Relaxed structures: Pnma Sr2Sn(100) on Pbca HfO2(010)

1 cell of Sr2Sn(100) on 2 of HfO2(010), with [010] along [001]; the film is strained by +0.0% and −2.5% in the plane and +1.3% along its normal. The learned potential PET-MAD placed the film on the substrate, for up to three pairs of terminations. DFT then relaxed up to 6 Å on each side of the interface, with the rest of the substrate held and the rest of the film rigid, and the same atoms of each slab alone.

The interface (32 Hf, 64 O, 12 Sn and 24 Sr atoms), relaxed in r2SCAN+rVV10:
132
Lattice="0 5.2138 0 -10.074 0 0 0 0 60.48" pbc="T T F"
O -8.017 3.417 7.18
O -2.98 3.417 7.18
O -5.501 4.408 7.183
O -0.464 4.408 7.183
Hf -6.383 2.945 8.189
Hf -1.346 2.945 8.189
Hf -8.902 4.876 8.188
Hf -3.865 4.876 8.188
O -7.588 1.197 8.996
O -2.551 1.197 8.996
O -5.07 1.41 8.996
O -0.033 1.41 8.996
O -10.036 3.901 9.609
O -7.517 3.921 9.609
O -4.999 3.901 9.609
O -2.48 3.921 9.609
Hf -6.284 0.232 10.444
Hf -1.247 0.232 10.444
Hf -8.803 2.375 10.444
Hf -3.766 2.375 10.444
O -9.44 0.657 11.387
O -4.403 0.657 11.387
O -6.922 1.951 11.388
O -1.885 1.951 11.388
O -9.419 3.249 12.203
O -4.382 3.249 12.203
O -6.901 4.573 12.202
O -1.864 4.573 12.202
Hf -6.267 2.79 13.144
Hf -1.23 2.79 13.144
Hf -8.786 5.031 13.144
Hf -3.749 5.031 13.144
O -5.049 1.242 14.057
O -0.012 1.242 14.057
O -7.568 1.365 14.057
O -2.531 1.365 14.057
O -7.543 3.849 14.526
O -2.506 3.849 14.526
O -10.062 3.972 14.526
O -5.025 3.972 14.526
Hf -6.325 0.183 15.44
Hf -1.288 0.183 15.44
Hf -8.844 2.424 15.44
Hf -3.807 2.424 15.44
O -8.218 0.645 16.374
O -3.181 0.645 16.374
O -5.699 1.962 16.374
O -0.662 1.962 16.374
O -8.218 3.252 17.193
O -3.181 3.252 17.193
O -5.699 4.569 17.193
O -0.662 4.569 17.193
Hf -6.325 2.79 18.127
Hf -1.288 2.79 18.127
Hf -8.844 5.031 18.127
Hf -3.807 5.031 18.127
O -7.543 1.242 19.041
O -2.506 1.242 19.041
O -10.062 1.365 19.041
O -5.025 1.365 19.041
O -5.049 3.849 19.51
O -0.012 3.849 19.51
O -7.568 3.972 19.51
O -2.531 3.972 19.51
Hf -6.267 0.183 20.424
Hf -1.23 0.183 20.424
Hf -8.786 2.424 20.424
Hf -3.749 2.424 20.424
O -1.854 1.969 21.349
O -9.406 0.638 21.356
O -4.378 0.646 21.366
O -6.894 1.965 21.372
O -9.421 3.259 22.177
O -4.391 3.26 22.186
O -6.904 4.562 22.177
O -1.879 4.562 22.166
Hf -6.272 2.834 23.133
Hf -1.24 2.822 23.1
Hf -8.774 5 23.116
Hf -3.764 5.006 23.126
O -10.052 1.278 23.949
O -7.519 1.316 23.994
O -5.016 1.302 24
O -2.489 1.317 23.963
O -2.516 3.823 24.525
O -0.001 3.986 24.537
O -7.552 3.837 24.568
O -5.039 4.019 24.578
Hf -8.865 2.323 25.322
Hf -1.3 0.265 25.397
Hf -3.802 2.331 25.359
Hf -6.315 0.357 25.498
O -2.876 0.906 26.413
O -0.321 1.628 26.429
O -7.905 1.013 26.483
O -5.302 1.696 26.514
Sr -9.344 0.924 28.506
Sr -3.595 0.969 28.691
Sn -1.387 3.618 29.703
Sn -6.413 0.851 30.39
Sr -8.25 3.499 31.003
Sr -4.358 3.547 31.829
Sr -0.88 0.936 32.335
Sr -6.916 0.904 33.613
Sn -8.785 3.517 34.35
Sn -3.752 0.906 34.389
Sr -1.906 3.514 35.187
Sr -5.856 3.532 36.297
Sr -9.493 0.896 36.691
Sr -3.37 0.912 37.8
Sn -6.562 0.915 38.642
Sn -1.528 3.517 38.597
Sr -8.408 3.523 39.433
Sr -4.457 3.505 40.543
Sr -0.817 0.923 40.938
Sr -6.944 0.909 42.047
Sn -8.785 3.517 42.847
Sn -3.752 0.906 42.886
Sr -1.906 3.514 43.684
Sr -5.856 3.532 44.794
Sr -9.493 0.896 45.188
Sr -3.37 0.912 46.297
Sn -6.562 0.915 47.139
Sn -1.528 3.517 47.094
Sr -8.408 3.523 47.93
Sr -4.441 3.523 49.079
Sr -0.87 0.914 49.571
Sr -7.096 0.919 50.508
Sn -8.87 3.526 51.248
Sn -3.87 0.917 51.724
Sr -1.753 3.525 52.572
Sr -5.841 3.523 53

The strained slab of Pnma Sr2Sn(100) alone (12 Sn and 24 Sr atoms), relaxed in r2SCAN+rVV10:
36
Lattice="0 5.2138 0 -10.074 0 0 0 0 38.4" pbc="T T F"
Sr -9.46 0.931 6.985
Sr -3.449 0.931 7.39
Sn -1.342 3.538 8.248
Sn -6.428 0.932 8.698
Sr -8.193 3.538 9.44
Sr -4.338 3.537 10.349
Sr -0.77 0.93 10.871
Sr -6.853 0.932 12.021
Sn -3.689 0.926 12.84
Sn -8.723 3.536 12.801
Sr -1.843 3.534 13.638
Sr -5.794 3.551 14.748
Sr -9.43 0.916 15.143
Sr -3.308 0.932 16.251
Sn -1.465 3.536 17.048
Sn -6.5 0.934 17.093
Sr -8.346 3.542 17.884
Sr -4.394 3.525 18.994
Sr -0.754 0.943 19.39
Sr -6.881 0.929 20.498
Sn -3.689 0.926 21.337
Sn -8.723 3.536 21.298
Sr -1.843 3.534 22.135
Sr -5.794 3.551 23.245
Sr -9.43 0.916 23.639
Sr -3.308 0.932 24.748
Sn -1.465 3.536 25.545
Sn -6.5 0.934 25.59
Sr -8.346 3.542 26.381
Sr -4.379 3.542 27.53
Sr -0.807 0.933 28.022
Sr -7.034 0.939 28.959
Sn -8.807 3.546 29.699
Sn -3.807 0.937 30.175
Sr -1.69 3.545 31.023
Sr -5.778 3.542 31.451
